Relaxed structures: Im-3m Ta(110) on Cmcm Sr2Ta2O7(010)

6 cells of Ta(110) on 2 of Sr2Ta2O7(010), with [1-1-1] along [001]; the film is strained by −0.3% and −2.0% in the plane and +1.3% along its normal. The learned potential PET-MAD placed the film on the substrate, for up to three pairs of terminations. DFT then relaxed up to 6 Å on each side of the interface, with the rest of the substrate held and the rest of the film rigid, and the same atoms of each slab alone.

The interface (O56Sr16Ta46), relaxed in r2SCAN+rVV10:
118
Lattice="0 5.6893 0 -7.9098 0 0 0 0 50.4" pbc="T T F"
O -5.931 2.858 7.302
O -1.976 2.858 7.302
O -5.932 5.657 7.314
O -1.977 5.657 7.314
Sr -3.955 4.257 7.808
Sr 0 4.257 7.808
Ta -5.931 1.418 8.421
Ta -1.976 1.418 8.421
O -3.955 1.422 8.784
O 0 1.422 8.784
O -5.935 2.824 10.143
O -1.98 2.824 10.143
O -5.933 0.03 10.151
O -1.978 0.03 10.151
Sr -7.904 1.424 11.387
Sr -3.95 1.424 11.387
Ta -5.928 4.268 11.375
Ta -1.973 4.268 11.375
O -3.955 4.267 11.584
O 0 4.267 11.584
O -5.932 0 12.865
O -1.977 0 12.865
O -5.932 2.845 12.865
O -1.977 2.845 12.865
O -3.955 1.422 14.147
O 0 1.422 14.147
Sr -3.955 4.267 14.32
Sr 0 4.267 14.32
Ta -5.932 1.422 14.362
Ta -1.977 1.422 14.362
O -5.932 2.893 15.57
O -1.977 2.893 15.57
O -5.932 5.641 15.57
O -1.977 5.641 15.57
O -3.955 4.267 16.93
O 0 4.267 16.93
Ta -5.932 4.267 17.216
Ta -1.977 4.267 17.216
O -5.932 2.907 18.487
O -1.977 2.907 18.487
O -5.932 5.627 18.487
O -1.977 5.627 18.487
Sr -3.955 1.422 18.653
Sr 0 1.422 18.653
Sr -5.932 4.267 20.669
Sr -1.977 4.267 20.669
O -3.955 0.062 20.835
O 0 0.062 20.835
O -3.955 2.783 20.835
O 0 2.783 20.835
Ta -3.955 1.422 22.107
Ta 0 1.422 22.107
O -5.932 1.422 22.393
O -1.977 1.422 22.393
O -3.955 0.048 23.753
O 0 0.048 23.753
O -3.955 2.796 23.753
O 0 2.796 23.753
Sr -5.932 1.422 25.003
Sr -1.977 1.422 25.003
Ta -3.955 4.267 24.961
Ta 0 4.267 24.961
O -5.932 4.267 25.176
O -1.977 4.267 25.176
O -3.955 0 26.458
O 0 0 26.458
O -3.955 2.845 26.458
O 0 2.845 26.458
Sr -5.918 4.267 27.849
Sr -1.992 4.266 27.849
Ta -3.955 1.422 27.882
O -1.979 1.391 27.855
Ta 0 1.422 27.858
O -5.93 1.453 27.856
O -7.87 0 29.247
O -0.039 2.845 29.247
O -3.993 0.011 29.31
O -3.917 2.832 29.312
O -5.919 4.193 30.556
O -1.989 4.339 30.556
Sr -5.911 1.437 30.739
Sr -1.999 1.406 30.741
Ta 0 4.266 30.709
Ta -3.955 4.267 30.768
O -7.863 0.049 32.028
O -0.044 2.793 32.027
O -3.901 2.851 32.198
O -3.995 5.687 32.195
Ta -7.902 1.421 33.657
Ta -7.903 4.265 33.681
Ta -5.299 3.174 33.848
Ta -2.597 5.358 33.846
Ta -5.306 0.354 33.899
Ta -2.589 2.486 33.9
Ta -3.947 4.266 36.143
Ta -1.286 0.491 36.158
Ta -3.948 1.421 36.15
Ta -6.61 2.35 36.159
Ta -1.28 3.34 36.164
Ta -6.615 5.191 36.164
Ta -5.266 0.472 38.495
Ta -7.902 1.42 38.495
Ta -2.629 2.368 38.495
Ta -5.266 3.317 38.495
Ta -7.902 4.265 38.495
Ta -2.629 5.213 38.495
Ta -1.311 0.473 40.882
Ta -3.948 1.421 40.882
Ta -6.584 2.369 40.882
Ta -1.311 3.317 40.882
Ta -3.948 4.265 40.882
Ta -6.584 5.214 40.882
Ta -5.266 0.469 43.12
Ta -7.903 1.417 43.12
Ta -2.63 2.366 43.12
Ta -5.266 3.314 43.12
Ta -7.903 4.262 43.12
Ta -2.63 5.21 43.12

The strained slab of Im-3m Ta(110) alone (Ta30), relaxed in r2SCAN+rVV10:
30
Lattice="0 5.6893 0 -7.9098 0 0 0 0 22.4" pbc="T T F"
Ta -5.264 0.466 6.601
Ta -7.901 1.413 6.601
Ta -2.628 2.362 6.601
Ta -5.264 3.31 6.601
Ta -7.901 4.258 6.601
Ta -2.628 5.207 6.601
Ta -1.31 0.465 8.864
Ta -3.946 1.413 8.864
Ta -6.583 2.361 8.864
Ta -1.309 3.31 8.864
Ta -3.946 4.258 8.864
Ta -6.583 5.206 8.864
Ta -5.264 0.465 11.201
Ta -7.901 1.413 11.201
Ta -2.627 2.361 11.201
Ta -5.264 3.309 11.201
Ta -7.901 4.258 11.201
Ta -2.627 5.206 11.201
Ta -1.309 0.465 13.588
Ta -3.946 1.413 13.588
Ta -6.582 2.362 13.588
Ta -1.309 3.31 13.588
Ta -3.946 4.258 13.588
Ta -6.582 5.206 13.588
Ta -5.264 0.462 15.827
Ta -7.901 1.41 15.827
Ta -2.628 2.358 15.827
Ta -5.264 3.307 15.827
Ta -7.901 4.255 15.827
Ta -2.628 5.203 15.827
